Relaxed structures from a DFT study of these cases:
- a 2-atom Ni cluster on hydroxylated α-Al2O3(0001), with 15.3 bridging OH per nm²
- a single Ni adatom on hydroxylated α-Al2O3(0001), with 15.3 bridging OH per nm²
- a 3-atom Ni cluster on hydroxylated α-Al2O3(0001), with 15.3 bridging OH per nm²
- a 4-atom Ni cluster on hydroxylated α-Al2O3(0001), with 15.3 bridging OH per nm²
- a 5-atom Ni cluster on hydroxylated α-Al2O3(0001), with 15.3 bridging OH per nm²
- a 6-atom Ni cluster on hydroxylated α-Al2O3(0001), with 15.3 bridging OH per nm²

They can include metastable forms and reference structures, such as a clean host or a free molecule. Learned potentials proposed many of the starting structures, and made any amorphous part.

A slab (Al49H21Ni2O84, net moment 2 μB), relaxed in r2SCAN+rVV10 with the first 35 atoms held:
156
Lattice="12.5758 0 0 -6.2879 10.891 0 0 0 26" pbc="T T F"
Al 0.001 0 2
Al 8.085 1.556 2
Al 3.594 3.112 2
Al -0.897 4.668 2
Al 7.187 6.224 2
Al 2.696 7.78 2
Al -1.796 9.336 2
O 11.002 0.59 2.137
O 1.299 1.069 2.137
O 3.871 1.453 2.137
O 6.511 2.146 2.137
O 9.383 2.625 2.137
O -0.621 3.009 2.137
O 2.019 3.702 2.137
O 4.892 4.181 2.137
O 7.464 4.565 2.137
O -2.472 5.258 2.137
O 0.401 5.737 2.137
O 2.972 6.121 2.137
O 5.612 6.814 2.137
O -4.091 7.293 2.137
O -1.519 7.677 2.137
O 1.121 8.369 2.137
O 3.994 8.848 2.137
O 6.565 9.233 2.137
O -3.37 9.925 2.137
O -0.498 10.404 2.137
O 2.074 10.788 2.137
Al 5.39 1.038 3.002
Al 0.899 2.594 3.002
Al 8.984 4.149 3.002
Al 4.492 5.705 3.002
Al 0.001 7.261 3.002
Al -4.49 8.817 3.002
Al 3.594 10.373 3.002
Al 2.694 0.518 3.279
Al 10.781 2.074 3.28
Al 6.29 3.632 3.279
Al 1.796 5.188 3.278
Al -2.694 6.744 3.28
Al 5.391 8.3 3.281
Al 0.899 9.853 3.278
O 4.276 0.068 4.28
O 6.789 0.561 4.276
O 9.6 0.931 4.276
O -0.214 1.621 4.282
O 2.297 2.114 4.277
O 5.107 2.492 4.28
O 7.867 3.179 4.285
O 10.381 3.67 4.276
O 0.615 4.044 4.278
O 3.379 4.732 4.278
O 5.893 5.228 4.282
O 8.696 5.598 4.284
O -1.116 6.29 4.276
O 1.398 6.783 4.274
O 4.211 7.154 4.282
O 6.969 7.845 4.284
O -3.093 8.34 4.278
O -0.284 8.713 4.276
O 2.48 9.4 4.278
O 4.993 9.894 4.279
O -4.775 10.268 4.279
Al 8.091 1.551 5.148
Al 3.591 3.112 5.139
Al -0.899 4.667 5.147
Al 7.188 6.226 5.158
Al 2.694 7.778 5.153
Al -1.796 9.335 5.154
Al -6.286 10.889 5.158
Al 5.389 1.031 5.607
Al 0.894 2.59 5.613
Al 8.982 4.149 5.612
Al 4.492 5.716 5.608
Al -0.004 7.268 5.605
Al -4.492 8.823 5.615
Al 3.594 10.367 5.614
O 8.36 0.119 6.459
O 11.189 0.476 6.466
O 1.117 0.965 6.471
O 3.874 1.682 6.46
O 6.694 2.029 6.464
O 9.198 2.515 6.461
O -0.622 3.233 6.465
O 2.206 3.593 6.464
O 4.714 4.093 6.475
O 7.458 4.789 6.486
O -2.288 5.146 6.462
O 0.203 5.633 6.451
O 2.959 6.332 6.451
O 5.805 6.689 6.49
O 8.306 7.188 6.464
O -1.519 7.905 6.456
O 1.306 8.255 6.46
O 3.808 8.733 6.463
O 6.565 9.456 6.467
O -3.184 9.819 6.469
O -0.68 10.298 6.462
Al 2.697 0.52 7.404
Al 10.784 2.067 7.391
Al 6.296 3.608 7.359
Al 1.762 5.191 7.364
Al -2.675 6.753 7.389
Al 5.392 8.299 7.405
Al 0.903 9.848 7.394
Al 12.555 0.017 7.735
Al 8.068 1.558 7.72
Al 3.589 3.114 7.697
Al -0.93 4.684 7.718
Al 7.2 6.267 7.736
Al 2.67 7.795 7.725
Al -1.811 9.365 7.727
H 3.864 5.367 8.517
O 4.221 7.298 8.527
O 6.928 0.449 8.596
O 9.607 1.097 8.563
O -0.427 1.543 8.628
O 2.461 2.021 8.611
O 5.13 2.724 8.581
O 7.7 3.109 8.604
O 10.517 3.555 8.6
H 8.506 3.659 8.589
O 0.613 4.225 8.58
O 3.18 4.67 8.59
O 8.744 5.784 8.561
O -1.306 6.213 8.616
O 1.548 6.66 8.598
H -0.545 6.818 8.643
O 6.773 7.779 8.627
O -2.936 8.234 8.603
O -0.271 8.88 8.561
O 2.27 9.317 8.618
O 5.129 9.778 8.6
O -4.764 10.447 8.578
O -2.214 10.888 8.623
H 4.83 0.605 8.673
H 0.323 2.161 8.671
H 7.513 8.409 8.669
H 3.03 9.923 8.657
O 6.194 5.124 8.802
H 6.843 4.568 9.279
H -1.696 3.287 9.448
H -2.571 7.964 9.449
H 7.262 0.195 9.46
H 9.78 1.31 9.479
H 2.833 1.775 9.464
H 5.186 3.072 9.485
H 0.72 4.578 9.469
H 8.915 6.006 9.476
H 1.886 6.422 9.478
H 4.37 7.298 9.488
H -0.084 9.082 9.478
H 5.431 9.486 9.463
H -4.602 10.687 9.491
Ni 5.286 5.533 10.536
Ni 3.26 4.619 10.608

A slab (Al49H21Ni2O84, net moment 2 μB), relaxed in r2SCAN+rVV10 with the first 35 atoms held:
156
Lattice="12.5758 0 0 -6.2879 10.891 0 0 0 26" pbc="T T F"
Al 0.001 0 2
Al 8.085 1.556 2
Al 3.594 3.112 2
Al -0.897 4.668 2
Al 7.187 6.224 2
Al 2.696 7.78 2
Al -1.796 9.336 2
O 11.002 0.59 2.137
O 1.299 1.069 2.137
O 3.871 1.453 2.137
O 6.511 2.146 2.137
O 9.383 2.625 2.137
O -0.621 3.009 2.137
O 2.019 3.702 2.137
O 4.892 4.181 2.137
O 7.464 4.565 2.137
O -2.472 5.258 2.137
O 0.401 5.737 2.137
O 2.972 6.121 2.137
O 5.612 6.814 2.137
O -4.091 7.293 2.137
O -1.519 7.677 2.137
O 1.121 8.369 2.137
O 3.994 8.848 2.137
O 6.565 9.233 2.137
O -3.37 9.925 2.137
O -0.498 10.404 2.137
O 2.074 10.788 2.137
Al 5.39 1.038 3.002
Al 0.899 2.594 3.002
Al 8.984 4.149 3.002
Al 4.492 5.705 3.002
Al 0.001 7.261 3.002
Al -4.49 8.817 3.002
Al 3.594 10.373 3.002
Al 2.696 0.519 3.282
Al 10.779 2.074 3.281
Al 6.288 3.631 3.283
Al 1.799 5.187 3.282
Al -2.695 6.744 3.281
Al 5.39 8.298 3.28
Al 0.898 9.854 3.282
O 4.277 0.066 4.28
O 6.789 0.559 4.278
O 9.597 0.935 4.28
O -0.217 1.623 4.282
O 2.298 2.116 4.277
O 5.107 2.488 4.278
O 7.872 3.175 4.281
O 10.383 3.673 4.282
O 0.614 4.044 4.281
O 3.376 4.732 4.279
O 5.889 5.226 4.274
O 8.702 5.599 4.282
O -1.115 6.288 4.281
O 1.398 6.783 4.279
O 4.206 7.156 4.277
O 6.969 7.844 4.275
O -3.09 8.339 4.276
O -0.285 8.711 4.28
O 2.479 9.4 4.28
O 4.992 9.895 4.274
O -4.775 10.268 4.276
Al -0.894 4.669 5.144
Al 7.183 6.222 5.15
Al -6.286 10.888 5.148
Al 8.084 1.554 5.152
Al 3.596 3.11 5.153
Al 2.697 7.777 5.154
Al -1.796 9.337 5.156
Al 5.388 1.037 5.615
Al 0.901 2.591 5.611
Al 8.979 4.155 5.613
Al 4.487 5.706 5.612
Al 0.002 7.266 5.608
Al -4.495 8.82 5.608
Al 3.589 10.367 5.609
O 8.29 7.186 6.447
O 8.367 0.127 6.466
O 11.187 0.471 6.46
O 1.113 0.96 6.461
O 3.869 1.677 6.463
O 6.699 2.033 6.468
O 9.206 2.531 6.475
O -0.627 3.231 6.472
O 2.201 3.59 6.468
O 4.702 4.075 6.464
O 7.455 4.784 6.455
O -2.277 5.145 6.488
O 0.216 5.632 6.467
O 2.969 6.346 6.462
O 5.795 6.698 6.463
O -1.519 7.894 6.468
O 1.305 8.259 6.469
O 3.809 8.741 6.463
O 6.563 9.455 6.458
O -3.183 9.811 6.463
O -0.682 10.297 6.47
Al 2.699 0.515 7.389
Al 10.782 2.051 7.361
Al 6.28 3.628 7.387
Al 1.811 5.187 7.398
Al -2.719 6.761 7.367
Al 5.393 8.292 7.388
Al 0.904 9.857 7.394
Al 12.559 0.006 7.718
Al 8.069 1.579 7.727
Al 3.569 3.131 7.725
Al -0.897 4.681 7.704
Al 7.164 6.241 7.724
Al 2.679 7.803 7.725
Al -1.817 9.355 7.736
O 8.726 5.773 8.52
O 6.945 0.449 8.609
O 9.62 1.122 8.567
O -0.405 1.545 8.604
O 2.434 2.001 8.596
H 0.381 2.12 8.614
O 5.11 2.654 8.566
O 7.659 3.102 8.622
H 8.356 3.778 8.616
O 0.629 4.221 8.567
O 3.175 4.655 8.621
O 6.046 5.109 8.608
O -1.246 6.253 8.629
O 1.541 6.676 8.597
H -0.493 6.878 8.558
O 4.218 7.321 8.562
O 6.761 7.764 8.613
O -2.959 8.221 8.577
H 7.519 8.371 8.647
O -0.271 8.878 8.569
O 2.275 9.323 8.624
O 5.136 9.78 8.599
O -4.766 10.433 8.56
O -2.222 10.877 8.626
H 4.813 0.607 8.659
O -1.966 3.548 8.72
H 3.928 5.269 8.652
H 3.033 9.932 8.657
H -1.339 3.118 9.332
H 5.497 9.508 9.446
H 7.311 0.175 9.453
H 9.795 1.369 9.476
H 2.78 1.738 9.452
H 5.278 2.904 9.474
H 0.732 4.46 9.491
H 6.413 4.859 9.461
H 8.939 5.844 9.478
H 1.866 6.41 9.461
H 4.396 7.537 9.476
H -2.748 7.936 9.477
H -0.116 9.105 9.486
H -4.592 10.647 9.476
Ni -1.582 5.992 10.55
Ni 9.769 4.138 10.582

A slab (Al49H21Ni2O84, net moment 2 μB), relaxed in r2SCAN+rVV10 with the first 35 atoms held:
156
Lattice="12.5758 0 0 -6.2879 10.891 0 0 0 26" pbc="T T F"
Al 0.001 0 2
Al 8.085 1.556 2
Al 3.594 3.112 2
Al -0.897 4.668 2
Al 7.187 6.224 2
Al 2.696 7.78 2
Al -1.796 9.336 2
O 11.002 0.59 2.137
O 1.299 1.069 2.137
O 3.871 1.453 2.137
O 6.511 2.146 2.137
O 9.383 2.625 2.137
O -0.621 3.009 2.137
O 2.019 3.702 2.137
O 4.892 4.181 2.137
O 7.464 4.565 2.137
O -2.472 5.258 2.137
O 0.401 5.737 2.137
O 2.972 6.121 2.137
O 5.612 6.814 2.137
O -4.091 7.293 2.137
O -1.519 7.677 2.137
O 1.121 8.369 2.137
O 3.994 8.848 2.137
O 6.565 9.233 2.137
O -3.37 9.925 2.137
O -0.498 10.404 2.137
O 2.074 10.788 2.137
Al 5.39 1.038 3.002
Al 0.899 2.594 3.002
Al 8.984 4.149 3.002
Al 4.492 5.705 3.002
Al 0.001 7.261 3.002
Al -4.49 8.817 3.002
Al 3.594 10.373 3.002
Al 2.695 0.519 3.28
Al 10.78 2.075 3.281
Al 6.288 3.631 3.279
Al 1.797 5.187 3.28
Al -2.694 6.743 3.281
Al 5.391 8.298 3.28
Al 0.899 9.853 3.278
O 4.276 0.067 4.281
O 6.788 0.558 4.274
O 9.597 0.934 4.277
O -0.218 1.623 4.283
O 2.296 2.114 4.277
O 5.105 2.488 4.277
O 7.868 3.18 4.281
O 10.38 3.672 4.285
O 0.612 4.043 4.279
O 3.378 4.734 4.278
O 5.893 5.225 4.279
O 8.701 5.599 4.285
O -1.118 6.288 4.284
O 1.398 6.782 4.276
O 4.21 7.155 4.277
O 6.972 7.845 4.28
O -3.092 8.339 4.277
O -0.282 8.712 4.277
O 2.481 9.4 4.279
O 4.992 9.895 4.278
O -4.774 10.268 4.278
Al 8.082 1.556 5.136
Al 3.592 3.111 5.148
Al -0.897 4.666 5.153
Al 7.189 6.225 5.151
Al 2.698 7.777 5.151
Al -1.794 9.334 5.151
Al -6.285 10.889 5.153
Al 5.384 1.038 5.611
Al 0.892 2.594 5.613
Al 8.98 4.151 5.621
Al 4.49 5.707 5.609
Al 0.001 7.264 5.609
Al -4.492 8.819 5.613
Al 3.595 10.367 5.608
O 8.36 0.113 6.451
O 11.181 0.479 6.467
O 1.11 0.962 6.462
O 3.867 1.679 6.464
O 6.691 2.033 6.46
O 9.194 2.522 6.475
O -0.631 3.237 6.472
O 2.2 3.592 6.46
O 4.703 4.076 6.462
O 7.468 4.782 6.484
O -2.299 5.143 6.499
O 0.217 5.63 6.457
O 2.971 6.344 6.456
O 5.802 6.698 6.46
O 8.304 7.187 6.469
O -1.517 7.908 6.456
O 1.309 8.257 6.463
O 3.812 8.738 6.46
O 6.561 9.456 6.459
O -3.184 9.816 6.466
O -0.68 10.3 6.463
Al 2.692 0.517 7.393
Al 10.779 2.067 7.391
Al 6.267 3.63 7.388
Al 1.806 5.191 7.389
Al -2.677 6.763 7.387
Al 5.394 8.294 7.391
Al 0.901 9.84 7.394
Al 12.552 0.016 7.725
Al 8.079 1.53 7.683
Al 3.556 3.129 7.717
Al -0.899 4.707 7.723
Al 7.158 6.232 7.717
Al 2.683 7.799 7.724
Al -1.811 9.372 7.724
O 6.946 0.433 8.603
O 9.606 1.13 8.586
O -0.41 1.551 8.615
O 2.426 2.001 8.598
H 0.366 2.138 8.626
O 5.081 2.678 8.608
O 7.644 3.039 8.588
O 0.634 4.221 8.565
O 3.171 4.655 8.618
O 6.066 5.096 8.624
H 3.927 5.266 8.648
O 8.709 5.852 8.646
O -1.303 6.23 8.607
O 1.55 6.673 8.599
H -0.55 6.843 8.642
O 4.223 7.314 8.557
O 6.767 7.764 8.614
O -2.923 8.237 8.621
H 7.501 8.4 8.64
O -0.275 8.881 8.568
O 2.278 9.318 8.62
O 5.132 9.779 8.596
O -4.77 10.429 8.563
O -2.224 10.887 8.625
H 4.806 0.622 8.676
O -1.982 3.566 8.688
H 3.031 9.932 8.667
H 7.328 0.166 9.444
H 2.79 1.737 9.447
H -1.461 3.196 9.412
H 1.907 6.405 9.449
H 8.705 6.396 9.443
H -2.496 7.957 9.436
H 9.664 1.481 9.484
H 7.286 2.84 9.479
H 5.137 3.066 9.487
H 0.797 4.461 9.477
H 6.451 4.897 9.5
H 4.414 7.507 9.474
H -0.105 9.128 9.477
H 5.463 9.525 9.46
H -4.594 10.645 9.478
Ni 8.913 4.114 9.79
Ni 8.055 3.798 11.7

A slab (Al49H21Ni2O84, net moment 2 μB), relaxed in r2SCAN+rVV10 with the first 35 atoms held:
156
Lattice="12.5758 0 0 -6.2879 10.891 0 0 0 26" pbc="T T F"
Al 0.001 0 2
Al 8.085 1.556 2
Al 3.594 3.112 2
Al -0.897 4.668 2
Al 7.187 6.224 2
Al 2.696 7.78 2
Al -1.796 9.336 2
O 11.002 0.59 2.137
O 1.299 1.069 2.137
O 3.871 1.453 2.137
O 6.511 2.146 2.137
O 9.383 2.625 2.137
O -0.621 3.009 2.137
O 2.019 3.702 2.137
O 4.892 4.181 2.137
O 7.464 4.565 2.137
O -2.472 5.258 2.137
O 0.401 5.737 2.137
O 2.972 6.121 2.137
O 5.612 6.814 2.137
O -4.091 7.293 2.137
O -1.519 7.677 2.137
O 1.121 8.369 2.137
O 3.994 8.848 2.137
O 6.565 9.233 2.137
O -3.37 9.925 2.137
O -0.498 10.404 2.137
O 2.074 10.788 2.137
Al 5.39 1.038 3.002
Al 0.899 2.594 3.002
Al 8.984 4.149 3.002
Al 4.492 5.705 3.002
Al 0.001 7.261 3.002
Al -4.49 8.817 3.002
Al 3.594 10.373 3.002
Al 2.694 0.521 3.279
Al 10.779 2.075 3.28
Al 6.289 3.631 3.282
Al 1.798 5.187 3.281
Al -2.694 6.741 3.28
Al 5.39 8.297 3.281
Al 0.901 9.855 3.28
O 4.272 0.064 4.281
O 6.788 0.559 4.278
O 9.595 0.933 4.276
O -0.216 1.623 4.277
O 2.298 2.116 4.278
O 5.105 2.488 4.28
O 7.868 3.179 4.282
O 10.38 3.671 4.278
O 0.614 4.045 4.279
O 3.378 4.732 4.281
O 5.891 5.226 4.28
O 8.698 5.603 4.28
O -1.115 6.289 4.281
O 1.4 6.783 4.278
O 4.21 7.155 4.279
O 6.971 7.847 4.284
O -3.092 8.341 4.279
O -0.282 8.71 4.278
O 2.479 9.4 4.281
O 4.993 9.893 4.276
O -4.774 10.268 4.281
Al 12.574 0.001 5.144
Al -1.794 9.335 5.134
Al 8.087 1.555 5.154
Al 3.594 3.112 5.157
Al -0.898 4.665 5.152
Al 7.185 6.222 5.155
Al 2.7 7.777 5.155
Al 5.393 1.042 5.612
Al 0.895 2.6 5.61
Al 8.977 4.148 5.612
Al 4.49 5.703 5.617
Al 0.006 7.257 5.61
Al -4.497 8.82 5.615
Al 3.589 10.372 5.612
O 8.359 0.121 6.461
O 11.184 0.479 6.458
O 1.108 0.964 6.458
O 3.871 1.673 6.465
O 6.696 2.033 6.469
O 9.197 2.52 6.465
O -0.625 3.234 6.461
O 2.205 3.587 6.469
O 4.709 4.072 6.471
O 7.463 4.792 6.467
O -2.292 5.146 6.467
O 0.214 5.629 6.466
O 2.968 6.342 6.462
O 5.8 6.7 6.469
O 8.303 7.198 6.475
O -1.525 7.896 6.462
O 1.305 8.258 6.466
O 3.809 8.743 6.466
O 6.563 9.456 6.468
O -3.194 9.813 6.491
O -0.679 10.294 6.456
Al 2.683 0.54 7.369
Al 10.778 2.076 7.39
Al 6.293 3.628 7.402
Al 1.8 5.182 7.395
Al -2.699 6.731 7.375
Al 5.387 8.293 7.399
Al 0.918 9.855 7.399
Al 12.538 0.013 7.705
Al 8.065 1.576 7.729
Al 3.577 3.133 7.738
Al -0.92 4.688 7.727
Al 7.164 6.243 7.731
Al 2.673 7.796 7.728
Al -1.774 9.336 7.679
O 6.929 0.447 8.602
O 9.609 1.102 8.564
O -0.423 1.538 8.612
O 2.452 1.993 8.6
H 0.323 2.162 8.637
O 5.117 2.641 8.57
O 7.668 3.098 8.628
O -2.051 3.561 8.604
O 0.619 4.208 8.565
O 3.167 4.654 8.63
O 6.038 5.109 8.606
O 8.712 5.811 8.583
O -1.32 6.227 8.613
O 1.536 6.668 8.6
H -0.547 6.818 8.632
O 4.21 7.319 8.569
O 6.742 7.753 8.634
O -0.259 8.883 8.56
O 2.283 9.323 8.622
O 5.139 9.779 8.608
O -4.787 10.481 8.625
O -2.209 10.856 8.601
H 4.81 0.599 8.724
H 8.424 3.707 8.662
H 3.915 5.274 8.661
O -2.885 8.267 8.697
H 7.476 8.375 8.747
H 3.041 9.93 8.651
H -2.389 7.845 9.413
H 1.439 0.046 9.491
H 7.269 0.182 9.46
H 9.789 1.309 9.48
H 2.724 1.726 9.488
H 5.278 2.85 9.49
H -1.7 3.296 9.457
H 0.804 4.41 9.482
H 6.39 4.845 9.459
H 8.847 6.091 9.49
H 1.883 6.407 9.457
H 4.393 7.547 9.48
H -0.152 9.12 9.483
H 5.505 9.531 9.461
Ni -3.215 9.946 10.138
Ni -3.47 10.281 12.18

A slab (Al49H21Ni2O84, net moment 2 μB), relaxed in r2SCAN+rVV10 with the first 35 atoms held:
156
Lattice="12.5758 0 0 -6.2879 10.891 0 0 0 26" pbc="T T F"
Al 0.001 0 2
Al 8.085 1.556 2
Al 3.594 3.112 2
Al -0.897 4.668 2
Al 7.187 6.224 2
Al 2.696 7.78 2
Al -1.796 9.336 2
O 11.002 0.59 2.137
O 1.299 1.069 2.137
O 3.871 1.453 2.137
O 6.511 2.146 2.137
O 9.383 2.625 2.137
O -0.621 3.009 2.137
O 2.019 3.702 2.137
O 4.892 4.181 2.137
O 7.464 4.565 2.137
O -2.472 5.258 2.137
O 0.401 5.737 2.137
O 2.972 6.121 2.137
O 5.612 6.814 2.137
O -4.091 7.293 2.137
O -1.519 7.677 2.137
O 1.121 8.369 2.137
O 3.994 8.848 2.137
O 6.565 9.233 2.137
O -3.37 9.925 2.137
O -0.498 10.404 2.137
O 2.074 10.788 2.137
Al 5.39 1.038 3.002
Al 0.899 2.594 3.002
Al 8.984 4.149 3.002
Al 4.492 5.705 3.002
Al 0.001 7.261 3.002
Al -4.49 8.817 3.002
Al 3.594 10.373 3.002
Al 2.697 0.519 3.28
Al 10.779 2.076 3.28
Al 6.289 3.631 3.28
Al 1.797 5.188 3.282
Al -2.693 6.742 3.28
Al 5.39 8.297 3.281
Al 0.899 9.854 3.282
O 4.275 0.065 4.28
O 6.788 0.558 4.276
O 9.6 0.932 4.281
O -0.216 1.621 4.281
O 2.296 2.114 4.279
O 5.105 2.489 4.277
O 7.866 3.178 4.277
O 10.382 3.67 4.277
O 0.613 4.043 4.281
O 3.376 4.733 4.281
O 5.889 5.228 4.277
O 8.699 5.601 4.278
O -1.113 6.289 4.28
O 1.399 6.781 4.28
O 4.208 7.157 4.28
O 6.97 7.846 4.281
O -3.092 8.338 4.278
O -0.282 8.711 4.279
O 2.48 9.401 4.282
O 4.992 9.896 4.281
O -4.773 10.269 4.279
Al 0.004 -0.001 5.14
Al 8.083 1.555 5.149
Al 3.596 3.111 5.151
Al -0.9 4.668 5.154
Al 7.186 6.222 5.151
Al 2.696 7.778 5.154
Al -1.792 9.332 5.152
Al 5.388 1.036 5.611
Al 0.898 2.597 5.608
Al 8.977 4.155 5.608
Al 4.488 5.706 5.613
Al 0 7.258 5.615
Al -4.488 8.813 5.61
Al 3.59 10.375 5.615
O 9.186 2.519 6.449
O 8.359 0.12 6.462
O 11.193 0.484 6.482
O 1.113 0.963 6.471
O 3.869 1.676 6.461
O 6.692 2.032 6.464
O -0.626 3.22 6.468
O 2.204 3.588 6.467
O 4.705 4.075 6.464
O 7.459 4.79 6.459
O -2.285 5.146 6.459
O 0.214 5.624 6.468
O 2.971 6.346 6.466
O 5.795 6.702 6.468
O 8.299 7.186 6.465
O -1.52 7.898 6.463
O 1.307 8.256 6.468
O 3.811 8.747 6.47
O 6.562 9.453 6.458
O -3.183 9.812 6.464
O -0.683 10.298 6.466
Al 2.711 0.517 7.386
Al 10.747 2.086 7.368
Al 6.29 3.628 7.387
Al 1.8 5.184 7.395
Al -2.692 6.738 7.388
Al 5.388 8.292 7.391
Al 0.901 9.851 7.393
Al 8.058 1.572 7.723
Al 3.575 3.134 7.722
Al -0.92 4.683 7.732
Al 7.165 6.241 7.723
Al 2.672 7.799 7.728
Al -1.814 9.351 7.724
Al 6.29 10.882 7.695
O 6.939 0.442 8.611
O 9.611 1.113 8.562
O -0.343 1.557 8.637
O 2.44 2.001 8.6
H 0.403 2.196 8.575
O 5.113 2.653 8.565
O 7.659 3.098 8.615
O 10.517 3.551 8.571
H 8.415 3.71 8.64
O 0.625 4.196 8.56
O 3.172 4.651 8.627
O 6.037 5.111 8.606
O 8.706 5.767 8.563
O -1.323 6.205 8.626
O 1.544 6.664 8.605
O 4.216 7.336 8.573
O 6.763 7.767 8.622
O -2.944 8.222 8.607
H 7.524 8.372 8.643
O -0.276 8.877 8.568
O 2.27 9.32 8.627
O 5.161 9.8 8.626
O -4.754 10.429 8.556
O -2.217 10.876 8.625
H 4.825 0.598 8.655
H 3.926 5.264 8.657
H -0.569 6.818 8.656
H 3.016 9.941 8.669
H 2.798 1.733 9.45
H 6.419 4.829 9.44
H -2.562 7.938 9.441
H 7.322 0.177 9.451
H 9.732 1.359 9.497
H 5.285 2.894 9.474
H -1.879 3.336 9.501
H 0.77 4.375 9.489
H 8.882 5.993 9.476
H 1.9 6.385 9.451
H 4.374 7.581 9.484
H -0.104 9.124 9.476
H 5.546 9.491 9.45
H -4.556 10.61 9.475
Ni 11.713 1.491 10.485
Ni 10.584 2.116 12.122

A slab (Al49H21Ni2O84, net moment 2 μB), relaxed in r2SCAN+rVV10 with the first 35 atoms held:
156
Lattice="12.5758 0 0 -6.2879 10.891 0 0 0 26" pbc="T T F"
Al 0.001 0 2
Al 8.085 1.556 2
Al 3.594 3.112 2
Al -0.897 4.668 2
Al 7.187 6.224 2
Al 2.696 7.78 2
Al -1.796 9.336 2
O 11.002 0.59 2.137
O 1.299 1.069 2.137
O 3.871 1.453 2.137
O 6.511 2.146 2.137
O 9.383 2.625 2.137
O -0.621 3.009 2.137
O 2.019 3.702 2.137
O 4.892 4.181 2.137
O 7.464 4.565 2.137
O -2.472 5.258 2.137
O 0.401 5.737 2.137
O 2.972 6.121 2.137
O 5.612 6.814 2.137
O -4.091 7.293 2.137
O -1.519 7.677 2.137
O 1.121 8.369 2.137
O 3.994 8.848 2.137
O 6.565 9.233 2.137
O -3.37 9.925 2.137
O -0.498 10.404 2.137
O 2.074 10.788 2.137
Al 5.39 1.038 3.002
Al 0.899 2.594 3.002
Al 8.984 4.149 3.002
Al 4.492 5.705 3.002
Al 0.001 7.261 3.002
Al -4.49 8.817 3.002
Al 3.594 10.373 3.002
Al 2.696 0.52 3.282
Al 10.778 2.075 3.281
Al 6.288 3.629 3.281
Al 1.798 5.186 3.281
Al -2.693 6.744 3.28
Al 5.389 8.299 3.279
Al 0.899 9.854 3.282
O 4.278 0.066 4.279
O 6.791 0.558 4.28
O 9.595 0.933 4.282
O -0.22 1.624 4.283
O 2.296 2.114 4.277
O 5.109 2.488 4.28
O 7.868 3.178 4.281
O 10.38 3.673 4.28
O 0.614 4.044 4.277
O 3.381 4.73 4.281
O 5.893 5.226 4.278
O 8.698 5.601 4.279
O -1.115 6.289 4.28
O 1.401 6.781 4.274
O 4.211 7.155 4.279
O 6.971 7.848 4.279
O -3.093 8.339 4.278
O -0.281 8.712 4.277
O 2.481 9.398 4.279
O 4.991 9.895 4.281
O -4.779 10.268 4.28
Al -0.897 4.669 5.149
Al 7.188 6.226 5.138
Al 2.696 7.774 5.148
Al -0.002 0.003 5.152
Al 8.082 1.557 5.159
Al 3.598 3.106 5.154
Al -1.793 9.338 5.154
Al 5.392 1.035 5.62
Al 0.894 2.596 5.611
Al 8.979 4.148 5.609
Al 4.496 5.695 5.614
Al 0.003 7.262 5.606
Al -4.492 8.825 5.609
Al 3.589 10.375 5.609
O -1.515 7.912 6.45
O 8.363 0.101 6.47
O 11.178 0.485 6.474
O 1.11 0.962 6.46
O 3.868 1.673 6.463
O 6.7 2.022 6.479
O 9.187 2.522 6.47
O -0.63 3.248 6.464
O 2.204 3.585 6.463
O 4.713 4.07 6.472
O 7.465 4.774 6.474
O -2.296 5.161 6.472
O 0.224 5.63 6.456
O 2.974 6.333 6.458
O 5.81 6.707 6.457
O 8.296 7.183 6.466
O 1.31 8.242 6.466
O 3.802 8.74 6.466
O 6.554 9.457 6.472
O -3.185 9.821 6.457
O -0.679 10.295 6.47
Al 2.697 0.516 7.394
Al 10.768 2.109 7.388
Al 6.291 3.609 7.421
Al 1.807 5.169 7.391
Al -2.665 6.786 7.377
Al 5.374 8.304 7.359
Al 0.903 9.825 7.399
Al -0.018 0.054 7.722
Al 8.076 1.522 7.735
Al 3.571 3.119 7.727
Al -0.89 4.717 7.716
Al 7.184 6.213 7.69
Al 2.674 7.753 7.724
Al -1.812 9.365 7.736
O 4.248 7.344 8.54
O -2.984 8.241 8.542
H 7.567 8.425 8.537
O 6.951 0.391 8.606
O 9.624 1.248 8.633
O -0.43 1.585 8.599
O 2.429 1.996 8.593
H 0.325 2.196 8.645
O 5.098 2.648 8.577
O -2.11 3.652 8.585
O 0.622 4.201 8.566
O 3.175 4.643 8.622
H 9.162 4.907 8.558
O 6.06 5.123 8.598
H 3.941 5.24 8.639
O 8.748 5.791 8.623
O -1.308 6.232 8.597
O 1.554 6.637 8.607
O 6.809 7.802 8.601
O -0.278 8.854 8.563
O 2.266 9.259 8.641
O 5.09 9.838 8.614
O -4.783 10.434 8.556
O -2.227 10.878 8.629
H 4.803 0.614 8.668
O 7.591 2.996 8.662
H -0.583 6.876 8.664
H 3.1 9.745 8.665
H 10.049 0.449 8.951
H 8.335 3.47 9.031
H -1.865 3.304 9.448
H 7.291 0.163 9.474
H 2.758 1.729 9.454
H 5.289 2.884 9.485
H 0.783 4.436 9.479
H 6.34 5.024 9.519
H 1.91 6.376 9.46
H 4.489 7.343 9.476
H -2.912 7.972 9.473
H -0.124 9.062 9.484
H 5.408 9.575 9.486
H -4.592 10.549 9.488
Ni 8.569 6.185 10.549
Ni 6.77 7.502 10.592
